Relaxed structures from a DFT study of a vacancy of Cl in free-standing monolayer BiOCl

They can include metastable forms and reference structures, such as a clean host or a free molecule. Learned potentials proposed many of the starting structures, and made any amorphous part.

A slab (Bi50Cl49O50, charge -1, net moment 2 μB), relaxed in r2SCAN+rVV10:
149
Lattice="19.2536 0 0 0 19.2536 0 0 0 21" pbc="T T F"
Cl 7.746 3.833 7.814
Cl 11.557 3.839 7.846
Cl 15.408 3.836 7.85
Cl 19.233 3.821 7.842
Cl 3.854 3.852 7.834
Cl 3.831 7.745 7.814
Cl 7.723 7.724 7.846
Cl 11.56 7.701 7.846
Cl 15.403 7.693 7.846
Cl 19.221 7.708 7.845
Cl 3.837 11.556 7.846
Cl 7.7 11.559 7.846
Cl 11.559 11.559 7.847
Cl 15.4 11.555 7.847
Cl 19.241 11.556 7.847
Cl 3.837 15.407 7.85
Cl 7.694 15.401 7.845
Cl 11.555 15.4 7.847
Cl 15.408 15.408 7.845
Cl 3.825 19.23 7.842
Cl 7.71 19.221 7.845
Cl 11.557 19.242 7.847
Cl -0.001 19.251 7.844
Cl 19.247 15.412 7.85
Cl 15.411 19.248 7.85
Bi 1.904 1.907 9.22
Bi 9.615 1.927 9.242
Bi 13.464 1.923 9.248
Bi 17.316 1.927 9.234
Bi 5.777 1.962 9.245
Bi 1.962 5.78 9.247
Bi 9.606 5.775 9.244
Bi 13.464 5.772 9.248
Bi 17.322 5.79 9.236
Bi 1.928 9.617 9.241
Bi 5.776 9.607 9.244
Bi 9.619 9.619 9.246
Bi 13.469 9.625 9.25
Bi 17.323 9.629 9.243
Bi 1.923 13.465 9.248
Bi 5.772 13.466 9.248
Bi 9.624 13.47 9.25
Bi 1.925 17.318 9.234
Bi 5.788 17.323 9.235
Bi 9.628 17.323 9.243
Bi 17.305 17.306 9.238
Bi 5.74 5.741 9.273
Bi 13.472 13.472 9.251
Bi 17.323 13.468 9.251
Bi 13.467 17.324 9.251
O 1.918 0.005 10.507
O 0.004 1.918 10.507
O 3.85 1.907 10.496
O 7.702 1.896 10.509
O 11.545 1.919 10.51
O 15.401 1.919 10.509
O 1.908 3.849 10.497
O 5.839 3.836 10.46
O 9.614 3.844 10.501
O 13.468 3.844 10.511
O 17.326 3.845 10.507
O 3.836 5.84 10.461
O 7.707 5.789 10.518
O 11.545 5.77 10.509
O 15.4 5.769 10.507
O 19.239 5.768 10.515
O 1.896 7.702 10.509
O 5.789 7.707 10.518
O 9.631 7.705 10.509
O 13.475 7.695 10.509
O 17.323 7.7 10.506
O 3.844 9.614 10.501
O 7.705 9.632 10.508
O 11.554 9.628 10.514
O 15.396 9.623 10.515
O 19.239 9.629 10.512
O 1.919 11.546 10.51
O 5.77 11.546 10.509
O 9.628 11.554 10.514
O 13.477 11.552 10.512
O 17.32 11.552 10.513
O 3.844 13.469 10.511
O 7.695 13.475 10.509
O 11.552 13.477 10.512
O 15.4 13.478 10.516
O 19.25 13.473 10.513
O 1.919 15.401 10.509
O 5.769 15.4 10.507
O 9.622 15.396 10.514
O 13.478 15.4 10.516
O 17.327 15.401 10.511
O 3.845 17.327 10.507
O 7.7 17.323 10.506
O 11.552 17.321 10.513
O 15.4 17.327 10.512
O 19.244 17.333 10.513
O 5.767 19.239 10.515
O 9.628 19.24 10.512
O 17.332 19.244 10.514
O 13.473 19.25 10.513
Bi 19.21 3.876 11.735
Bi 3.873 19.212 11.734
Bi 19.209 19.211 11.731
Bi 11.542 -0.002 11.777
Bi 15.383 0.001 11.777
Bi 11.523 3.849 11.769
Bi 15.379 3.849 11.773
Bi 7.652 3.857 11.758
Bi 3.858 7.654 11.758
Bi 7.693 7.693 11.783
Bi 11.54 7.696 11.773
Bi 15.393 7.699 11.768
Bi 19.248 7.715 11.767
Bi -0.001 11.543 11.777
Bi 3.85 11.525 11.769
Bi 7.696 11.541 11.773
Bi 11.546 11.546 11.776
Bi 15.397 11.547 11.777
Bi 0 15.384 11.777
Bi 3.848 15.381 11.773
Bi 7.697 15.394 11.768
Bi 11.546 15.397 11.777
Bi 15.396 15.396 11.775
Bi 7.712 19.249 11.767
Bi 3.649 3.649 11.932
Cl 5.765 1.933 13.186
Cl 9.635 1.899 13.175
Cl 13.482 1.918 13.176
Cl 17.33 1.92 13.185
Cl 17.337 5.743 13.174
Cl 1.935 5.76 13.186
Cl 5.808 5.808 13.164
Cl 9.643 5.783 13.176
Cl 13.482 5.763 13.174
Cl 1.898 9.633 13.175
Cl 5.782 9.643 13.176
Cl 9.64 9.64 13.18
Cl 13.483 9.623 13.178
Cl 17.321 9.622 13.178
Cl 1.917 13.481 13.176
Cl 5.763 13.481 13.174
Cl 9.624 13.482 13.178
Cl 13.483 13.482 13.18
Cl 17.329 13.484 13.18
Cl 1.921 17.327 13.185
Cl 5.746 17.334 13.173
Cl 9.624 17.32 13.178
Cl 13.484 17.329 13.18
Cl 17.348 17.348 13.175

A slab (Bi50Cl49O50, charge -2, net moment 1 μB), relaxed in r2SCAN+rVV10:
149
Lattice="19.2536 0 0 0 19.2536 0 0 0 21" pbc="T T F"
Cl 3.838 15.319 7.75
Cl 3.859 0.011 7.779
Cl 7.774 0.03 7.756
Cl 11.558 0.012 7.805
Cl 15.36 0.027 7.763
Cl 19.193 0.026 7.767
Cl 3.829 3.909 7.777
Cl 7.739 3.881 7.795
Cl 11.565 3.865 7.795
Cl 15.396 3.875 7.797
Cl 19.25 3.871 7.794
Cl 3.839 7.729 7.779
Cl 7.706 7.716 7.792
Cl 11.564 7.707 7.783
Cl 15.41 7.696 7.79
Cl 19.242 7.707 7.796
Cl 3.849 11.542 7.803
Cl 7.706 11.545 7.791
Cl 11.559 11.539 7.781
Cl 15.395 11.535 7.781
Cl 19.244 11.534 7.792
Cl 19.227 15.343 7.776
Cl 7.732 15.376 7.807
Cl 11.556 15.402 7.79
Cl 15.377 15.388 7.788
Bi 1.926 1.931 9.164
Bi 9.606 1.923 9.224
Bi 13.471 1.923 9.213
Bi 17.317 1.886 9.208
Bi 1.957 5.792 9.203
Bi 5.77 5.75 9.23
Bi 9.619 5.776 9.208
Bi 13.471 5.777 9.207
Bi 17.329 5.776 9.208
Bi 1.929 9.643 9.214
Bi 5.775 9.637 9.21
Bi 9.626 9.631 9.203
Bi 13.478 9.629 9.201
Bi 17.33 9.637 9.205
Bi 1.931 13.506 9.218
Bi 5.774 13.509 9.222
Bi 9.618 13.489 9.208
Bi 13.476 13.482 9.2
Bi 17.33 13.492 9.201
Bi 1.965 17.334 9.248
Bi 9.6 17.336 9.225
Bi 13.476 17.331 9.207
Bi 17.372 17.35 9.231
Bi 5.771 1.877 9.256
Bi 5.716 17.39 9.274
O 1.894 0.019 10.409
O 5.898 0.014 10.413
O 17.242 0.011 10.409
O 3.823 1.97 10.432
O 3.841 5.836 10.437
O 3.838 17.205 10.405
O 9.613 0.003 10.482
O 13.482 0.005 10.467
O -0.001 1.945 10.474
O 11.554 1.929 10.482
O 7.72 1.958 10.502
O 15.393 1.957 10.477
O 1.916 3.861 10.471
O 5.8 3.854 10.492
O 9.646 3.872 10.47
O 13.473 3.866 10.476
O 17.335 3.864 10.488
O 7.709 5.801 10.47
O 11.557 5.794 10.47
O 15.404 5.776 10.472
O 19.249 5.779 10.483
O 1.908 7.717 10.476
O 5.784 7.714 10.476
O 9.633 7.714 10.471
O 13.486 7.705 10.469
O 17.331 7.704 10.471
O 3.85 9.631 10.469
O 7.704 9.635 10.464
O 11.559 9.624 10.46
O 15.403 9.621 10.466
O 19.245 9.635 10.472
O 9.636 11.545 10.469
O 13.478 11.544 10.459
O 17.314 11.549 10.467
O 1.925 11.556 10.48
O 5.776 11.556 10.475
O 3.855 13.493 10.48
O 7.716 13.463 10.471
O 11.558 13.467 10.469
O 15.388 13.469 10.465
O 19.234 13.464 10.462
O 1.903 15.382 10.498
O 5.806 15.388 10.508
O 9.645 15.395 10.469
O 13.466 15.4 10.458
O 17.301 15.393 10.468
O 0.006 17.282 10.464
O 7.719 17.303 10.509
O 11.552 17.336 10.474
O 15.389 17.314 10.475
Bi 11.534 0.002 11.737
Bi 11.539 3.854 11.741
Bi 15.387 3.854 11.733
Bi 19.238 3.877 11.697
Bi 0 7.725 11.733
Bi 3.86 7.702 11.724
Bi 7.701 7.709 11.734
Bi 11.55 7.706 11.73
Bi 15.401 7.708 11.73
Bi -0.002 11.579 11.735
Bi 3.85 11.583 11.738
Bi 7.701 11.562 11.732
Bi 11.552 11.555 11.727
Bi 15.401 11.56 11.727
Bi 11.549 15.406 11.73
Bi 15.4 15.407 11.733
Bi 19.244 15.433 11.739
Bi 3.864 15.488 11.737
Bi 7.62 19.244 11.744
Bi 15.426 19.239 11.715
Bi 0.15 0.112 11.849
Bi 3.8 3.789 11.791
Bi 7.688 3.857 11.753
Bi 7.695 15.416 11.769
Bi 3.247 0.618 12.268
Cl 5.783 9.632 13.148
Cl 13.468 17.32 13.145
Cl 13.478 1.95 13.151
Cl 17.367 1.916 13.167
Cl 9.679 1.96 13.155
Cl 1.939 5.763 13.168
Cl 5.802 5.834 13.158
Cl 9.66 5.815 13.16
Cl 13.489 5.79 13.155
Cl 17.346 5.77 13.157
Cl 1.91 9.626 13.151
Cl 9.643 9.63 13.152
Cl 13.487 9.617 13.151
Cl 17.32 9.617 13.152
Cl 1.899 13.423 13.154
Cl 5.802 13.435 13.161
Cl 9.661 13.444 13.158
Cl 17.289 13.44 13.155
Cl 13.469 13.456 13.151
Cl 1.779 17.203 13.245
Cl 5.871 17.238 13.154
Cl 9.67 17.306 13.16
Cl 17.254 17.281 13.151
Cl 5.928 2.073 13.25

A slab (Bi50Cl49O50, charge +1), relaxed in HSE06:
149
Lattice="19.2772 0 0 0 19.2772 0 0 0 21" pbc="T T F"
Cl 11.562 0 7.848
Cl 11.565 3.846 7.849
Cl 7.705 7.705 7.841
Cl 11.568 7.705 7.848
Cl 15.428 7.694 7.842
Cl -0.001 11.562 7.848
Cl 3.845 11.565 7.849
Cl 7.705 11.567 7.848
Cl 11.566 11.566 7.847
Cl 15.424 11.564 7.847
Cl 7.694 15.428 7.842
Cl 11.564 15.424 7.847
Cl 15.431 15.432 7.84
Cl 0.002 0.002 7.867
Cl 3.859 0.004 7.865
Cl 7.686 0.002 7.857
Cl 15.443 0.004 7.857
Cl 15.439 3.847 7.858
Cl 0.005 3.858 7.865
Cl 3.864 3.863 7.865
Cl 7.695 3.855 7.857
Cl 0.002 7.686 7.857
Cl 3.854 7.694 7.857
Cl 0.004 15.443 7.856
Cl 3.847 15.439 7.858
Bi 5.759 1.917 9.238
Bi 9.632 1.926 9.231
Bi 13.487 1.926 9.229
Bi 17.356 1.922 9.239
Bi 1.917 5.76 9.238
Bi 5.802 5.802 9.212
Bi 9.635 5.781 9.233
Bi 13.482 5.784 9.232
Bi 17.316 5.808 9.212
Bi 1.926 9.633 9.23
Bi 5.781 9.636 9.233
Bi 9.636 9.636 9.233
Bi 13.485 9.639 9.232
Bi 17.345 9.642 9.232
Bi 1.926 13.488 9.229
Bi 5.784 13.483 9.231
Bi 9.639 13.485 9.232
Bi 13.486 13.486 9.231
Bi 17.343 13.484 9.231
Bi 5.807 17.317 9.212
Bi 9.642 17.345 9.232
Bi 13.483 17.343 9.231
Bi 17.318 17.318 9.211
Bi 1.921 17.356 9.239
Bi 1.92 1.921 9.268
O 1.926 0.009 10.533
O 13.49 -0.002 10.493
O 0.008 1.926 10.533
O 3.843 1.926 10.532
O 7.702 1.925 10.498
O 11.562 1.923 10.489
O 15.424 1.924 10.495
O 1.926 3.843 10.532
O 9.636 3.85 10.493
O 13.489 3.849 10.493
O 5.775 3.865 10.501
O 17.353 3.863 10.501
O 3.865 5.775 10.501
O 7.712 5.782 10.491
O 11.563 5.778 10.494
O 15.415 5.779 10.49
O 19.263 5.774 10.5
O 1.925 7.702 10.498
O 5.782 7.712 10.49
O 9.637 7.71 10.492
O 13.49 7.708 10.491
O 17.344 7.709 10.489
O 3.85 9.636 10.493
O 7.709 9.637 10.492
O 11.564 9.637 10.492
O 15.418 9.636 10.491
O 19.274 9.635 10.493
O 1.923 11.562 10.489
O 5.778 11.563 10.494
O 9.637 11.564 10.492
O 13.491 11.564 10.491
O 17.348 11.563 10.491
O -0.002 13.49 10.493
O 3.849 13.489 10.493
O 7.708 13.49 10.491
O 11.564 13.491 10.491
O 15.419 13.491 10.49
O 1.924 15.425 10.495
O 5.779 15.415 10.49
O 9.636 15.418 10.491
O 13.491 15.419 10.49
O 17.346 15.417 10.488
O 7.709 17.344 10.489
O 11.563 17.348 10.491
O 15.417 17.346 10.488
O 3.863 17.353 10.501
O 19.264 17.353 10.499
O 5.774 19.263 10.5
O 9.635 19.275 10.493
O 17.353 19.264 10.499
Bi 3.921 3.921 11.717
Bi 19.196 3.92 11.722
Bi 7.707 7.707 11.748
Bi 15.412 7.714 11.746
Bi 19.275 11.563 11.749
Bi 7.714 15.412 11.746
Bi 15.413 15.414 11.746
Bi 3.919 19.197 11.722
Bi 19.2 19.201 11.722
Bi 11.562 19.275 11.749
Bi 15.393 -0.001 11.757
Bi 7.725 3.843 11.759
Bi 15.391 3.85 11.757
Bi 11.56 3.854 11.751
Bi 3.843 7.725 11.759
Bi 11.559 7.71 11.753
Bi 19.274 7.729 11.758
Bi 3.854 11.56 11.751
Bi 7.71 11.56 11.753
Bi 11.561 11.562 11.755
Bi 15.414 11.563 11.751
Bi -0.001 15.394 11.757
Bi 3.85 15.392 11.757
Bi 11.563 15.415 11.751
Bi 7.728 19.275 11.759
Cl 9.628 1.924 13.141
Cl 13.502 1.921 13.14
Cl 5.773 5.773 13.144
Cl 9.639 5.775 13.137
Cl 13.496 5.769 13.138
Cl 17.366 5.762 13.143
Cl 1.924 9.628 13.141
Cl 5.774 9.639 13.137
Cl 9.64 9.64 13.136
Cl 13.497 9.636 13.135
Cl 17.353 9.63 13.137
Cl 1.921 13.502 13.14
Cl 5.769 13.496 13.138
Cl 9.636 13.496 13.136
Cl 13.496 13.495 13.135
Cl 17.355 13.497 13.136
Cl 5.762 17.366 13.143
Cl 9.63 17.353 13.137
Cl 13.497 17.355 13.136
Cl 17.365 17.364 13.142
Cl 5.794 1.929 13.16
Cl 17.346 1.926 13.16
Cl 1.929 5.792 13.159
Cl 1.926 17.345 13.16

A slab (Bi50Cl49O50, net moment 1 μB), relaxed in HSE06:
149
Lattice="19.2772 0 0 0 19.2772 0 0 0 21" pbc="T T F"
Cl 7.763 3.818 7.812
Cl 7.747 7.747 7.846
Cl 11.578 7.71 7.847
Cl 15.425 7.696 7.849
Cl 3.816 7.762 7.812
Cl 7.709 11.578 7.847
Cl 11.58 11.579 7.846
Cl 15.422 11.569 7.847
Cl 7.697 15.423 7.849
Cl 11.57 15.421 7.847
Cl 15.433 15.433 7.844
Cl 0.012 0.01 7.86
Cl 11.57 3.837 7.852
Cl 15.431 3.836 7.858
Cl 19.255 3.816 7.863
Cl 3.876 3.874 7.853
Cl 19.242 7.711 7.855
Cl 3.835 11.569 7.852
Cl 19.262 11.569 7.851
Cl 3.836 15.43 7.858
Cl 19.275 15.437 7.855
Cl 7.713 19.241 7.855
Cl 3.82 19.251 7.863
Cl 11.57 19.263 7.851
Cl 15.436 19.275 7.855
Bi 9.617 1.934 9.243
Bi 13.475 1.924 9.249
Bi 17.337 1.927 9.243
Bi 9.618 5.788 9.245
Bi 13.48 5.779 9.248
Bi 17.341 5.801 9.236
Bi 1.935 9.618 9.243
Bi 5.788 9.619 9.245
Bi 9.63 9.63 9.241
Bi 13.484 9.638 9.248
Bi 17.344 9.639 9.243
Bi 1.924 13.476 9.25
Bi 5.779 13.481 9.248
Bi 9.637 13.485 9.248
Bi 13.487 13.487 9.247
Bi 17.344 13.479 9.25
Bi 1.925 17.339 9.243
Bi 5.799 17.343 9.236
Bi 9.638 17.345 9.243
Bi 13.479 17.344 9.25
Bi 17.316 17.316 9.237
Bi 1.893 1.896 9.252
Bi 5.774 1.975 9.268
Bi 5.742 5.742 9.272
Bi 1.974 5.776 9.268
O 5.883 3.852 10.44
O 3.851 5.883 10.44
O 1.918 0.004 10.524
O 0.004 1.917 10.524
O 3.85 1.907 10.529
O 7.71 1.891 10.513
O 11.558 1.92 10.507
O 15.415 1.92 10.509
O 1.908 3.848 10.53
O 9.623 3.848 10.496
O 13.483 3.848 10.507
O 17.343 3.848 10.51
O 7.728 5.807 10.519
O 11.557 5.776 10.504
O 15.416 5.775 10.504
O 19.255 5.77 10.523
O 1.89 7.71 10.513
O 5.806 7.728 10.519
O 9.652 7.721 10.498
O 13.491 7.703 10.501
O 17.342 7.708 10.503
O 3.848 9.623 10.496
O 11.574 9.644 10.506
O 15.414 9.632 10.508
O 19.257 9.638 10.512
O 7.72 9.652 10.498
O 1.92 11.558 10.507
O 5.776 11.558 10.504
O 9.644 11.574 10.507
O 13.497 11.568 10.502
O 17.339 11.565 10.505
O 3.848 13.483 10.507
O 7.703 13.491 10.501
O 11.568 13.496 10.502
O 15.42 13.495 10.508
O 19.271 13.488 10.508
O 1.92 15.415 10.509
O 5.775 15.416 10.504
O 9.633 15.413 10.508
O 13.495 15.419 10.508
O 17.346 15.419 10.504
O 3.848 17.343 10.51
O 7.708 17.342 10.503
O 11.565 17.339 10.505
O 15.418 17.346 10.504
O 19.263 17.351 10.513
O 5.771 19.254 10.522
O 9.638 19.257 10.511
O 13.488 19.271 10.508
O 17.35 19.263 10.514
Bi 7.657 3.871 11.75
Bi 19.202 3.896 11.735
Bi 3.894 19.204 11.734
Bi 19.208 19.209 11.731
Bi 11.55 -0.001 11.768
Bi 15.392 -0.001 11.768
Bi 11.531 3.853 11.758
Bi 15.385 3.852 11.768
Bi 3.871 7.658 11.75
Bi 7.701 7.701 11.777
Bi 11.551 7.707 11.761
Bi 15.406 7.708 11.757
Bi 19.269 7.73 11.761
Bi 3.854 11.532 11.758
Bi -0.001 11.551 11.768
Bi 7.707 11.552 11.761
Bi 11.559 11.559 11.763
Bi 15.415 11.559 11.764
Bi -0.001 15.393 11.768
Bi 3.851 15.386 11.768
Bi 7.707 15.407 11.757
Bi 11.559 15.415 11.764
Bi 15.409 15.409 11.764
Bi 7.727 19.269 11.761
Bi 3.606 3.606 11.994
Cl 5.761 1.942 13.187
Cl 9.656 1.891 13.165
Cl 13.501 1.919 13.165
Cl 17.348 1.918 13.182
Cl 17.35 5.746 13.17
Cl 1.942 5.756 13.188
Cl 5.846 5.846 13.156
Cl 9.669 5.8 13.163
Cl 13.5 5.768 13.16
Cl 13.503 9.637 13.162
Cl 17.34 9.637 13.165
Cl 1.89 9.655 13.165
Cl 5.8 9.669 13.163
Cl 9.666 9.666 13.164
Cl 1.918 13.5 13.165
Cl 5.768 13.498 13.16
Cl 9.637 13.502 13.162
Cl 13.503 13.502 13.164
Cl 17.35 13.503 13.166
Cl 1.919 17.346 13.182
Cl 5.75 17.348 13.169
Cl 9.639 17.339 13.165
Cl 13.503 17.35 13.166
Cl 17.37 17.37 13.168

A slab (Bi50Cl49O50, net moment 1 μB), relaxed in HSE06:
149
Lattice="19.2772 0 0 0 19.2772 0 0 0 21" pbc="T T F"
Cl 7.693 0.003 7.843
Cl 11.566 0.005 7.836
Cl 15.441 0.003 7.843
Cl 7.691 3.854 7.843
Cl 11.566 3.853 7.836
Cl 15.442 3.85 7.843
Cl 0.005 7.689 7.843
Cl 3.85 7.689 7.843
Cl 7.7 7.701 7.829
Cl 11.567 7.708 7.835
Cl 15.431 7.702 7.83
Cl 0.005 11.565 7.836
Cl 3.85 11.566 7.835
Cl 7.707 11.566 7.835
Cl 11.566 11.566 7.835
Cl 15.425 11.566 7.835
Cl 0.004 15.442 7.843
Cl 3.851 15.442 7.843
Cl 7.702 15.43 7.829
Cl 11.566 15.425 7.835
Cl 15.431 15.431 7.829
Cl 3.859 19.275 7.85
Cl 3.857 3.855 7.851
Cl 19.275 3.854 7.852
Cl -0.002 19.274 7.85
Bi 5.771 1.929 9.238
Bi 9.64 1.927 9.234
Bi 13.494 1.928 9.234
Bi 17.361 1.93 9.238
Bi 1.93 5.776 9.238
Bi 5.811 5.811 9.215
Bi 9.645 5.786 9.235
Bi 13.489 5.786 9.235
Bi 17.325 5.811 9.215
Bi 1.927 9.642 9.233
Bi 5.786 9.646 9.235
Bi 9.643 9.643 9.236
Bi 13.491 9.642 9.235
Bi 17.346 9.645 9.235
Bi 1.928 13.494 9.233
Bi 5.787 13.489 9.235
Bi 9.642 13.491 9.236
Bi 13.49 13.49 9.236
Bi 17.347 13.489 9.235
Bi 5.81 17.325 9.214
Bi 9.645 17.347 9.235
Bi 13.489 17.347 9.235
Bi 17.323 17.325 9.215
Bi 1.927 17.362 9.237
Bi 1.927 1.93 9.258
O 1.928 0.012 10.524
O 9.64 0.001 10.492
O 13.492 0.002 10.493
O 0.012 1.927 10.524
O 3.845 1.926 10.522
O 7.706 1.928 10.495
O 11.566 1.928 10.49
O 15.427 1.928 10.495
O 1.927 3.842 10.525
O 5.778 3.865 10.498
O 9.64 3.855 10.493
O 13.493 3.854 10.493
O 17.355 3.865 10.498
O 3.864 5.778 10.499
O 7.713 5.785 10.489
O 11.567 5.783 10.492
O 15.42 5.784 10.489
O 19.268 5.778 10.498
O 1.928 7.706 10.495
O 5.783 7.714 10.489
O 9.639 7.711 10.492
O 13.494 7.711 10.491
O 17.349 7.713 10.489
O 0.002 9.639 10.493
O 3.854 9.64 10.493
O 7.711 9.639 10.491
O 11.566 9.639 10.492
O 15.422 9.639 10.491
O 1.928 11.567 10.489
O 5.782 11.566 10.492
O 9.639 11.566 10.492
O 13.494 11.566 10.492
O 17.351 11.566 10.492
O 0.001 13.493 10.493
O 3.854 13.493 10.492
O 7.711 13.494 10.491
O 11.566 13.493 10.492
O 15.421 13.494 10.491
O 1.927 15.427 10.494
O 5.784 15.419 10.489
O 9.639 15.421 10.491
O 13.494 15.421 10.491
O 17.348 15.42 10.489
O 7.714 17.348 10.489
O 15.419 17.349 10.489
O 3.865 17.355 10.497
O 11.566 17.35 10.493
O 19.267 17.355 10.498
O 5.779 19.267 10.498
O 17.354 19.267 10.498
Bi 11.567 -0.001 11.748
Bi 3.921 3.924 11.714
Bi 11.567 3.856 11.748
Bi 19.213 3.924 11.713
Bi 7.715 7.715 11.744
Bi 15.418 7.715 11.745
Bi -0.001 11.568 11.748
Bi 3.856 11.568 11.748
Bi 7.715 15.419 11.744
Bi 15.419 15.418 11.744
Bi 3.921 19.213 11.711
Bi 19.21 19.213 11.713
Bi 7.732 0.004 11.754
Bi 15.4 0.004 11.754
Bi 7.731 3.852 11.754
Bi 15.402 3.854 11.754
Bi 0.003 7.734 11.755
Bi 3.852 7.735 11.755
Bi 11.566 7.713 11.75
Bi 7.714 11.567 11.75
Bi 11.567 11.566 11.753
Bi 15.419 11.567 11.75
Bi 0.005 15.403 11.754
Bi 3.853 15.403 11.754
Bi 11.566 15.419 11.75
Cl 9.635 5.776 13.149
Cl 13.498 5.776 13.149
Cl 5.775 9.634 13.149
Cl 9.636 9.637 13.147
Cl 13.496 9.637 13.147
Cl 17.358 9.633 13.149
Cl 5.775 13.497 13.148
Cl 9.637 13.494 13.147
Cl 13.495 13.494 13.147
Cl 17.355 13.496 13.148
Cl 9.635 17.356 13.149
Cl 13.496 17.357 13.149
Cl 5.787 1.926 13.17
Cl 9.628 1.928 13.151
Cl 13.501 1.927 13.151
Cl 17.347 1.925 13.169
Cl 1.927 5.779 13.171
Cl 5.763 5.762 13.153
Cl 17.365 5.763 13.152
Cl 1.928 9.627 13.152
Cl 1.927 13.503 13.151
Cl 1.927 17.343 13.169
Cl 5.766 17.364 13.152
Cl 17.367 17.366 13.152

A slab (Bi50Cl49O50, charge -1), relaxed in HSE06:
149
Lattice="19.2772 0 0 0 19.2772 0 0 0 21" pbc="T T F"
Cl 7.82 0.038 7.78
Cl 19.242 0.05 7.848
Cl 3.814 3.897 7.848
Cl 3.833 7.725 7.85
Cl 11.578 7.712 7.849
Cl 7.718 11.545 7.844
Cl 11.593 11.546 7.844
Cl 15.426 11.562 7.849
Cl 3.822 15.319 7.78
Cl 7.772 15.367 7.84
Cl 11.594 15.421 7.844
Cl 3.881 19.257 7.844
Cl 11.581 0.02 7.86
Cl 15.413 0.027 7.85
Cl 0.009 3.851 7.853
Cl 7.737 3.901 7.853
Cl 11.571 3.877 7.857
Cl 15.424 3.869 7.854
Cl 7.709 7.718 7.855
Cl 15.435 7.703 7.851
Cl 19.267 7.713 7.854
Cl 3.839 11.559 7.859
Cl 19.26 11.568 7.857
Cl 15.42 15.431 7.855
Cl 19.235 15.402 7.853
Bi 5.772 1.876 9.292
Bi 9.605 1.921 9.265
Bi 13.474 1.933 9.271
Bi 17.33 1.926 9.25
Bi 1.904 1.955 9.255
Bi 1.935 5.808 9.251
Bi 5.782 5.772 9.27
Bi 9.633 5.785 9.263
Bi 13.481 5.787 9.269
Bi 17.331 5.806 9.264
Bi 5.779 9.649 9.265
Bi 9.64 9.642 9.262
Bi 13.494 9.643 9.264
Bi 1.929 9.662 9.271
Bi 17.351 9.655 9.27
Bi 1.94 13.53 9.264
Bi 5.793 13.514 9.261
Bi 9.637 13.5 9.254
Bi 13.495 13.497 9.263
Bi 17.353 13.503 9.262
Bi 9.623 17.344 9.261
Bi 1.985 17.364 9.292
Bi 5.743 17.394 9.268
Bi 13.487 17.359 9.265
Bi 17.365 17.354 9.27
O 3.871 17.19 10.388
O 5.947 19.266 10.388
O 1.887 0 10.518
O 9.617 0.005 10.514
O 13.487 0.011 10.522
O 17.329 0.023 10.509
O 11.557 1.937 10.527
O 15.412 1.947 10.522
O 3.862 1.974 10.518
O 7.71 1.972 10.535
O 19.273 1.95 10.51
O 1.911 3.865 10.511
O 5.784 3.883 10.537
O 9.637 3.881 10.529
O 13.486 3.867 10.527
O 17.352 3.869 10.53
O 3.839 5.809 10.509
O 7.71 5.797 10.522
O 11.567 5.798 10.523
O 15.423 5.786 10.522
O 19.269 5.786 10.53
O 1.914 7.726 10.523
O 5.778 7.719 10.522
O 9.637 7.723 10.526
O 13.502 7.712 10.526
O 17.351 7.715 10.523
O 7.707 9.644 10.513
O 11.577 9.633 10.515
O 15.425 9.636 10.526
O 3.849 9.65 10.522
O 19.271 9.651 10.527
O 1.924 11.58 10.527
O 5.777 11.574 10.519
O 9.656 11.553 10.521
O 13.505 11.561 10.515
O 17.34 11.57 10.523
O 3.855 13.52 10.514
O 7.733 13.464 10.501
O 11.585 13.482 10.52
O 15.415 13.501 10.526
O 19.257 13.5 10.529
O 1.888 15.427 10.534
O 5.828 15.393 10.536
O 9.673 15.404 10.501
O 13.494 15.431 10.513
O 17.341 15.428 10.522
O 7.744 17.309 10.536
O 11.563 17.36 10.519
O 15.419 17.36 10.522
O 19.255 17.354 10.536
Bi 19.242 3.897 11.744
Bi 11.531 0.005 11.774
Bi 15.409 0.005 11.775
Bi 19.27 0.025 11.768
Bi 3.834 3.866 11.769
Bi 7.705 3.87 11.775
Bi 11.545 3.856 11.785
Bi 15.401 3.86 11.781
Bi 0.001 7.736 11.781
Bi 3.857 7.728 11.775
Bi 7.705 7.725 11.776
Bi 11.56 7.716 11.779
Bi 15.414 7.723 11.78
Bi 0.005 11.591 11.785
Bi 3.856 11.605 11.774
Bi 7.713 11.581 11.769
Bi 11.566 11.571 11.774
Bi 15.422 11.576 11.779
Bi 7.705 15.431 11.799
Bi 11.557 15.424 11.769
Bi 15.412 15.431 11.775
Bi 19.269 15.432 11.774
Bi 3.893 15.504 11.75
Bi 7.633 19.245 11.75
Bi 3.38 0.481 12.207
Cl 13.494 1.942 13.191
Cl 17.351 1.942 13.204
Cl 5.733 1.97 13.22
Cl 9.667 1.961 13.192
Cl 1.918 5.785 13.205
Cl 5.763 5.816 13.193
Cl 9.649 5.809 13.197
Cl 13.505 5.789 13.197
Cl 17.372 5.764 13.194
Cl 1.916 9.645 13.192
Cl 5.776 9.64 13.185
Cl 9.648 9.633 13.191
Cl 13.511 9.628 13.195
Cl 17.348 9.634 13.197
Cl 1.897 13.473 13.192
Cl 5.813 13.455 13.188
Cl 9.685 13.454 13.193
Cl 13.507 13.492 13.191
Cl 17.329 13.491 13.197
Cl 5.923 17.214 13.192
Cl 9.684 17.324 13.188
Cl 1.889 17.403 13.22
Cl 13.499 17.362 13.184
Cl 17.322 17.375 13.192
